Relaxed structures: R-3m Bi2Te3(0001) on R-3m MgAl2Se4(0001)

3 cells of Bi2Te3(0001) on 4 of MgAl2Se4(0001), with [1-100] along [1-210]; the film is strained by +1.8% and +1.8% in the plane and −2.2% along its normal. The learned potential PET-MAD placed the film on the substrate, for up to three pairs of terminations. DFT then relaxed up to 6 Å on each side of the interface, with the rest of the substrate held and the rest of the film rigid, and the same atoms of each slab alone.

The interface (16 Al, 18 Bi, 8 Mg, 32 Se and 27 Te atoms), relaxed in r2SCAN+rVV10:
101
Lattice="7.7483 0 0 -3.8742 6.7102 0 0 0 67.2" pbc="T T F"
Se 1.94 1.104 6.616
Se 5.815 1.104 6.616
Se 0.003 4.459 6.616
Se 3.877 4.459 6.616
Al 0.003 2.222 7.676
Al 3.877 2.222 7.676
Al -1.935 5.577 7.676
Al 1.94 5.577 7.676
Se 0.001 2.236 9.96
Se 3.875 2.236 9.96
Se -1.936 5.591 9.96
Se 1.938 5.591 9.96
Mg 1.937 1.118 11.393
Mg 5.811 1.118 11.393
Mg 0 4.473 11.393
Mg 3.874 4.473 11.393
Se 0 0 12.826
Se 3.874 0 12.826
Se -1.937 3.355 12.826
Se 1.937 3.355 12.826
Al 0 0 15.111
Al 3.874 0 15.111
Al -1.937 3.355 15.111
Al 1.937 3.355 15.111
Se 1.937 1.118 16.163
Se 5.811 1.118 16.163
Se 0 4.473 16.163
Se 3.874 4.473 16.163
Se 0 0 19.481
Se 3.874 0 19.481
Se -1.937 3.355 19.481
Se 1.937 3.355 19.481
Al 1.937 1.118 20.533
Al 5.811 1.118 20.533
Al 0 4.473 20.533
Al 3.874 4.473 20.533
Se 1.937 1.118 22.818
Se 5.811 1.118 22.818
Se 0 4.473 22.818
Se 3.874 4.473 22.818
Mg 0 0 24.25
Mg 3.874 0 24.25
Mg -1.937 3.355 24.25
Mg 1.937 3.355 24.25
Se 0.005 2.234 25.685
Se 3.874 2.236 25.68
Se -1.941 5.588 25.685
Se 1.937 5.597 25.686
Al 0.014 2.229 27.971
Al 3.875 2.236 27.964
Al -1.945 5.582 27.971
Al 1.937 5.602 27.971
Se 3.858 0 29.016
Se 5.821 3.336 29.014
Se 1.948 3.368 29.017
Se -3.872 6.708 29.043
Te 1.314 2.199 32.618
Te -2.56 4.498 32.62
Te 1.365 6.703 32.617
Bi 3.914 2.23 34.275
Bi 0.04 4.467 34.275
Bi -3.834 6.704 34.304
Te -1.261 2.245 36.291
Te 2.613 4.45 36.291
Te -1.235 6.703 36.29
Bi 1.331 2.23 38.3
Bi -2.544 4.467 38.3
Bi 1.331 6.703 38.3
Te 3.913 2.23 39.975
Te 0.039 4.467 39.975
Te -3.835 6.703 39.975
Te -1.251 2.23 42.929
Te 2.623 4.467 42.929
Te -1.251 6.703 42.929
Bi 1.334 2.229 44.603
Bi -2.541 4.466 44.603
Bi 1.334 6.702 44.603
Te 3.915 2.229 46.601
Te 0.041 4.466 46.601
Te -3.834 6.702 46.601
Bi -1.252 2.23 48.6
Bi 2.622 4.467 48.6
Bi -1.252 6.703 48.6
Te 1.33 2.23 50.275
Te -2.544 4.467 50.275
Te 1.33 6.703 50.275
Te 3.915 2.23 53.229
Te 0.04 4.467 53.229
Te -3.834 6.703 53.229
Bi -1.249 2.229 54.903
Bi 2.625 4.466 54.903
Bi -1.249 6.702 54.903
Te 1.335 2.232 56.902
Te -2.54 4.469 56.902
Te 1.334 6.706 56.902
Bi 3.918 2.232 58.935
Bi 0.043 4.468 58.935
Bi -3.831 6.705 58.935
Te -1.248 2.232 60.603
Te 2.626 4.469 60.603
Te -1.248 6.706 60.603

The strained slab of R-3m Bi2Te3(0001) alone (18 Bi and 27 Te atoms), relaxed in r2SCAN+rVV10:
45
Lattice="7.7483 0 0 -3.8742 6.7102 0 0 0 43.2" pbc="T T F"
Te 1.329 2.23 7.61
Te -2.545 4.467 7.61
Te 1.329 6.704 7.61
Bi 3.912 2.231 9.275
Bi 0.037 4.467 9.274
Bi -3.837 6.704 9.275
Te -1.255 2.229 11.284
Te 2.619 4.466 11.285
Te -1.255 6.703 11.284
Bi 1.328 2.229 13.296
Bi -2.547 4.466 13.296
Bi 1.328 6.703 13.296
Te 3.91 2.229 14.971
Te 0.036 4.466 14.971
Te -3.838 6.703 14.971
Te -1.254 2.229 17.925
Te 2.62 4.466 17.925
Te -1.254 6.703 17.925
Bi 1.331 2.228 19.599
Bi -2.544 4.465 19.599
Bi 1.331 6.702 19.599
Te 3.912 2.228 21.597
Te 0.038 4.465 21.597
Te -3.837 6.702 21.597
Bi -1.255 2.229 23.596
Bi 2.619 4.466 23.596
Bi -1.255 6.703 23.596
Te 1.327 2.229 25.271
Te -2.547 4.466 25.271
Te 1.327 6.703 25.271
Te 3.912 2.229 28.225
Te 0.037 4.466 28.225
Te -3.837 6.703 28.225
Bi -1.252 2.228 29.899
Bi 2.622 4.465 29.899
Bi -1.252 6.702 29.899
Te 1.331 2.232 31.897
Te -2.543 4.468 31.897
Te 1.331 6.705 31.897
Bi 3.915 2.231 33.931
Bi 0.04 4.468 33.931
Bi -3.834 6.704 33.931
Te -1.251 2.232 35.598
Te 2.623 4.469 35.598
Te -1.251 6.705 35.598
